Relaxed structures: La2GeS5

One point defect at a time was put into La2GeS5: Ge vacancy; S interstitial; Li interstitial. The perfect cell has 32 atoms. Its lattice was held, and the atoms relaxed.

La2GeS5 (Pbam), relaxed in PBEsol:
{"group": "Pbam", "cell": {"a": 7.706, "b": 11.024, "c": 3.929}, "sites": [["Ge", "2b", 0, 0, 0.5], ["La", "4g", 0.0848, 0.3289, 0], ["S", "2d", 0, 0.5, 0.5], ["S", "4g", 0.1887, 0.0605, 0], ["S", "4h", 0.1309, 0.8014, 0.5]]}

La2GeS5 (Pbam), relaxed in r2SCAN+rVV10:
{"group": "Pbam", "cell": {"a": 7.926, "b": 11.061, "c": 3.933}, "sites": [["Ge", "2b", 0, 0, 0.5], ["La", "4g", 0.0897, 0.3292, 0], ["S", "2d", 0, 0.5, 0.5], ["S", "4g", 0.1835, 0.0613, 0], ["S", "4h", 0.127, 0.8031, 0.5]]}

A neutral Ge vacancy in La2GeS5 (Pbam), 32-atom cell, spin-polarized, relaxed in r2SCAN:
{"group": "C2/m", "cell": {"a": 16.028, "b": 7.873, "c": 11.084, "beta": 90.0}, "sites": [["Ge", "2b", 0, 0.5, 0], ["Ge", "4i", 0.2446, 0.5, 0.5015], ["La", "8j", 0.0442, 0.2459, 0.3299], ["La", "8j", 0.1952, 0.2452, 0.8241], ["S", "2c", 0, 0, 0.5], ["S", "2d", 0, 0.5, 0.5], ["S", "4i", 0.0587, 0.5, 0.8006], ["S", "4i", 0.069, 0, 0.7834], ["S", "4i", 0.1869, 0.5, 0.2978], ["S", "4i", 0.1884, 0, 0.2993], ["S", "4i", 0.2436, 0.5, 0.0017], ["S", "8j", 0.0627, 0.2382, 0.0367], ["S", "8j", 0.1586, 0.2552, 0.5582]]}

A neutral Ge vacancy in La2GeS5 (Pbam), 32-atom cell, spin-polarized, relaxed in PBEsol:
{"group": "C2/m", "cell": {"a": 15.412, "b": 7.859, "c": 11.024, "beta": 90.0}, "sites": [["Ge", "2b", 0, 0.5, 0], ["Ge", "4i", 0.2484, 0.5, 0.4989], ["La", "8j", 0.0424, 0.2461, 0.3288], ["La", "8j", 0.198, 0.2456, 0.8247], ["S", "2c", 0, 0, 0.5], ["S", "2d", 0, 0.5, 0.5], ["S", "4i", 0.0609, 0.5, 0.7991], ["S", "4i", 0.0686, 0, 0.7864], ["S", "4i", 0.1844, 0.5, 0.2946], ["S", "4i", 0.1866, 0, 0.296], ["S", "4i", 0.2437, 0.5, 0.0016], ["S", "8j", 0.0659, 0.2375, 0.0363], ["S", "8j", 0.155, 0.2528, 0.5572]]}

A neutral Ge vacancy in La2GeS5 (Pbam), 32-atom cell, spin-polarized, relaxed in r2SCAN+rVV10:
{"group": "C2/m", "cell": {"a": 15.852, "b": 7.866, "c": 11.061, "beta": 90.0}, "sites": [["Ge", "2b", 0, 0.5, 0], ["Ge", "4i", 0.2462, 0.5, 0.5004], ["La", "8j", 0.0436, 0.2459, 0.3292], ["La", "8j", 0.1962, 0.2454, 0.8242], ["S", "2c", 0, 0, 0.5], ["S", "2d", 0, 0.5, 0.5], ["S", "4i", 0.0595, 0.5, 0.8003], ["S", "4i", 0.0689, 0, 0.7846], ["S", "4i", 0.186, 0.5, 0.2968], ["S", "4i", 0.1878, 0, 0.2981], ["S", "4i", 0.2435, 0.5, 0.0017], ["S", "8j", 0.0636, 0.238, 0.0369], ["S", "8j", 0.1578, 0.2543, 0.5579]]}

A neutral S interstitial in La2GeS5 (Pbam), 32-atom cell, relaxed in r2SCAN:
33
Lattice="0 0 7.873 8.0141 0 3.9365 0 11.0842 0" pbc="T T T"
S 3.965 0.047 1.968
S 3.003 3.274 1.968
S 2.728 6.626 1.968
S 0.997 9.048 1.968
S 5.418 4.927 3.937
La 7.341 7.51 3.913
La 3.362 9.183 3.896
S 1.484 0.759 3.983
La 4.724 1.838 3.956
La 0.713 3.633 3.951
S 6.571 10.446 3.984
S 2.316 6.351 4.2
Ge 0.19 0.107 5.905
S 6.999 2.221 5.905
S 3.001 3.402 5.905
S 7.809 5.447 5.905
Ge 3.874 5.639 5.905
S 5.033 7.723 5.905
S 1.076 9.017 5.905
S 4.03 11.058 5.905
Ge 7.823 11.079 5.905
S 2.316 6.351 7.609
S 1.484 0.759 7.826
S 6.571 10.446 7.826
La 4.724 1.838 7.853
La 0.713 3.633 7.859
S 5.418 4.927 7.872
La 7.341 7.51 7.897
La 3.362 9.183 7.914
S 6.979 2.173 9.841
Ge 4.353 5.112 9.841
S 7.874 5.449 9.841
S 5.433 8.056 9.841

A neutral S interstitial in La2GeS5 (Pbam), 32-atom cell, relaxed in PBEsol:
33
Lattice="0 0 7.8585 7.7061 0 3.9293 0 11.0243 0" pbc="T T T"
S 3.78 0.053 1.965
S 2.842 3.271 1.965
S 2.667 6.627 1.965
S 0.973 8.965 1.965
S 1.446 0.724 3.943
La 4.478 1.843 3.947
La 0.63 3.607 3.945
La 7.089 7.476 3.916
La 3.259 9.137 3.891
S 6.261 10.403 3.942
S 5.306 4.895 3.972
S 2.2 6.275 4.142
Ge 0.029 0.032 5.894
Ge 7.642 0.065 5.894
S 6.676 2.239 5.894
S 2.826 3.329 5.894
S 7.522 5.434 5.894
Ge 3.772 5.586 5.894
S 4.877 7.733 5.894
S 1.075 8.922 5.894
S 3.882 10.994 5.894
S 2.2 6.275 7.645
S 1.446 0.724 7.845
La 4.478 1.843 7.841
La 0.63 3.607 7.843
S 5.306 4.895 7.816
S 6.261 10.403 7.846
La 7.089 7.476 7.871
La 3.259 9.137 7.897
S 6.643 2.21 9.823
Ge 4.273 5.067 9.823
S 7.632 5.467 9.823
S 5.231 8.032 9.823

A neutral S interstitial in La2GeS5 (Pbam), 32-atom cell, relaxed in r2SCAN+rVV10:
33
Lattice="0 0 7.8655 7.9262 0 3.9328 0 11.061 0" pbc="T T T"
S 3.917 0.046 1.966
S 2.956 3.273 1.966
S 2.706 6.615 1.966
S 0.992 9.022 1.966
La 0.689 3.625 3.947
S 5.379 4.914 3.944
La 7.274 7.496 3.912
La 3.336 9.161 3.891
S 1.469 0.749 3.967
La 4.652 1.84 3.952
S 6.492 10.433 3.969
S 2.288 6.326 4.19
Ge 7.79 0.025 5.899
Ge 0.126 0.078 5.899
S 6.904 2.228 5.899
S 2.952 3.384 5.899
S 7.724 5.441 5.899
Ge 3.847 5.62 5.899
S 4.991 7.716 5.899
S 1.078 8.987 5.899
S 3.987 11.032 5.899
S 2.288 6.326 7.608
S 1.469 0.749 7.831
La 4.652 1.84 7.846
S 6.492 10.433 7.83
La 0.689 3.625 7.852
S 5.379 4.914 7.854
La 7.274 7.496 7.886
La 3.336 9.161 7.907
S 6.882 2.184 9.832
Ge 4.325 5.098 9.832
S 7.792 5.446 9.832
S 5.377 8.039 9.832

A neutral Li interstitial in La2GeS5 (Pbam), 32-atom cell, relaxed in r2SCAN:
33
Lattice="0 0 7.873 8.0141 0 3.9365 0 11.0842 0" pbc="T T T"
S 2.795 3.296 1.968
S 0.089 5.634 1.968
Li 2.576 5.64 1.968
S 1.157 8.994 1.968
La 4.582 1.918 3.914
La 0.624 3.608 3.899
S 1.431 0.785 3.979
S 5.48 4.717 4.017
La 7.478 7.638 3.985
La 3.36 9.228 3.96
S 6.585 10.432 3.952
S 2.402 6.461 4.113
S 4.001 0.039 5.905
Ge 0.032 0.087 5.905
Ge 7.975 0.097 5.905
S 6.867 2.243 5.905
S 2.916 3.526 5.905
Ge 3.607 5.815 5.905
S 5.083 7.692 5.905
S 1.076 9.037 5.905
S 2.402 6.461 7.696
S 1.431 0.785 7.831
S 5.48 4.717 7.792
La 7.478 7.638 7.824
La 3.36 9.228 7.849
La 4.582 1.918 7.896
La 0.624 3.608 7.911
S 6.585 10.432 7.857
S 6.896 2.219 9.841
Ge 5.639 5.451 9.841
S 7.891 5.637 9.841
S 5.202 7.681 9.841
S 4.053 11.032 9.841

A neutral Li interstitial in La2GeS5 (Pbam), 32-atom cell, relaxed in PBEsol:
33
Lattice="0 0 7.8585 7.7061 0 3.9293 0 11.0243 0" pbc="T T T"
Ge 0.019 0.085 1.965
S 2.917 3.491 1.965
S 0.136 5.65 1.965
Li 2.501 5.946 1.965
S 1.061 8.893 1.965
S 1.461 0.757 3.915
La 4.455 1.903 3.929
La 0.676 3.655 3.893
La 7.103 7.529 3.942
La 3.219 9.168 3.948
S 6.276 10.408 3.93
S 5.327 4.767 4.221
S 2.262 6.346 4.184
S 3.839 0.037 5.894
S 6.673 2.231 5.894
S 2.771 3.401 5.894
Ge 3.644 5.66 5.894
S 4.905 7.738 5.894
S 1.013 8.955 5.894
S 5.327 4.767 7.567
S 2.262 6.346 7.604
La 7.103 7.529 7.845
La 3.219 9.168 7.84
S 1.461 0.757 7.873
La 4.455 1.903 7.858
La 0.676 3.655 7.895
S 6.276 10.408 7.857
Ge 7.698 0.073 9.823
S 6.653 2.29 9.823
Ge 5.122 5.189 9.823
S 7.442 5.514 9.823
S 4.819 7.541 9.823
S 3.905 10.996 9.823

A neutral Li interstitial in La2GeS5 (Pbam), 32-atom cell, relaxed in r2SCAN+rVV10:
33
Lattice="0 0 7.8655 7.9262 0 3.9328 0 11.061 0" pbc="T T T"
S 2.795 3.313 1.966
S 0.092 5.628 1.966
Li 2.554 5.664 1.966
S 1.136 8.974 1.966
La 4.531 1.911 3.912
La 0.63 3.611 3.896
S 6.494 10.418 3.944
S 1.426 0.777 3.963
S 5.426 4.716 4.046
La 7.383 7.613 3.978
La 3.328 9.206 3.958
S 2.377 6.434 4.119
S 3.952 0.038 5.899
Ge 0.022 0.084 5.899
Ge 7.896 0.096 5.899
S 6.798 2.238 5.899
S 2.869 3.494 5.899
Ge 3.607 5.778 5.899
S 5.044 7.697 5.899
S 1.058 9.016 5.899
S 2.377 6.434 7.679
S 1.426 0.777 7.835
S 5.426 4.716 7.752
La 7.383 7.613 7.82
La 3.328 9.206 7.841
La 4.531 1.911 7.886
La 0.63 3.611 7.903
S 6.494 10.418 7.854
S 6.819 2.229 9.832
Ge 5.547 5.421 9.832
S 7.796 5.62 9.832
S 5.113 7.657 9.832
S 4.004 11.01 9.832
